Relaxed crystal structures

Ba2HgGe (Fm-3m), relaxed in r2SCAN+rVV10:
{"group": "Fm-3m", "cell": {"a": 8.139}, "sites": [["Ba", "8c", 0.25, 0.25, 0.25], ["Hg", "4b", 0.5, 0.5, 0.5], ["Ge", "4a", 0, 0, 0]]}

Cs2HgGe (Cmcm), relaxed in r2SCAN+rVV10:
{"group": "Cmcm", "cell": {"a": 11.494, "b": 8.098, "c": 6.827}, "sites": [["Cs", "8g", 0.1684, 0.6493, 0.25], ["Hg", "4a", 0, 0, 0], ["Ge", "4c", 0, 0.2396, 0.25]]}

Rb2HgGe (Cmcm), relaxed in r2SCAN+rVV10:
{"group": "Cmcm", "cell": {"a": 10.832, "b": 8.026, "c": 6.632}, "sites": [["Rb", "8g", 0.1692, 0.6474, 0.25], ["Hg", "4a", 0, 0, 0], ["Ge", "4c", 0, 0.2476, 0.25]]}

Cs2HgGe2 (C2/m), relaxed in r2SCAN+rVV10:
{"group": "C2/m", "cell": {"a": 8.412, "b": 11.194, "c": 5.273, "beta": 123.69}, "sites": [["Cs", "4h", 0, 0.3315, 0.5], ["Hg", "2a", 0, 0, 0], ["Ge", "4i", 0.8333, 0, 0.2926]]}

Rb2HgGe (C2/m), relaxed in r2SCAN+rVV10:
{"group": "C2/m", "cell": {"a": 15.7, "b": 14.128, "c": 7.33, "beta": 130.48}, "sites": [["Rb", "4i", 0.1535, 0, 0.4806], ["Rb", "4i", 0.4886, 0, 0.2276], ["Rb", "8j", 0.3351, 0.246, 0.3535], ["Hg", "8j", 0.0899, 0.1358, -0.0321], ["Ge", "4i", 0.2232, 0, 0.066], ["Ge", "4g", 0, 0.2834, 0]]}

CsRbHgGe (Ama2), relaxed in r2SCAN+rVV10:
{"group": "Ama2", "cell": {"a": 6.743, "b": 8.085, "c": 11.152}, "sites": [["Cs", "4b", 0.25, 0.6498, 0.172], ["Rb", "4b", 0.25, 0.6465, 0.8353], ["Hg", "4a", 0, 0, -0.0031], ["Ge", "4b", 0.25, 0.2422, 0.0102]]}

CsKHgGe (Ama2), relaxed in r2SCAN+rVV10:
{"group": "Ama2", "cell": {"a": 6.67, "b": 8.044, "c": 10.888}, "sites": [["Cs", "4b", 0.25, 0.6504, 0.175], ["K", "4b", 0.25, 0.6443, 0.838], ["Hg", "4a", 0, 0, -0.0038], ["Ge", "4b", 0.25, 0.2446, 0.0171]]}

RbKHgGe (Ama2), relaxed in r2SCAN+rVV10:
{"group": "Ama2", "cell": {"a": 6.519, "b": 7.957, "c": 10.578}, "sites": [["Rb", "4b", 0.25, 0.6491, 0.172], ["K", "4b", 0.25, 0.6443, 0.8322], ["Hg", "4a", 0, 0, -0.0034], ["Ge", "4b", 0.25, 0.2527, 0.0071]]}

CsKHgGe (Pbcm), relaxed in r2SCAN+rVV10:
{"group": "Pbcm", "cell": {"a": 10.948, "b": 7.952, "c": 6.623}, "sites": [["Cs", "4d", 0.411, 0.9062, 0.25], ["K", "4d", 0.0723, 0.891, 0.25], ["Hg", "4c", 0.2236, 0.25, 0], ["Ge", "4d", 0.2382, 0.499, 0.25]]}

CsKHgGe (Pnma), relaxed in r2SCAN+rVV10:
{"group": "Pnma", "cell": {"a": 7.844, "b": 6.741, "c": 10.977}, "sites": [["Cs", "4c", 0.6375, 0.25, 0.8199], ["K", "4c", 0.6577, 0.25, 0.1575], ["Hg", "4a", 0, 0, 0], ["Ge", "4c", 0.246, 0.25, 0.029]]}
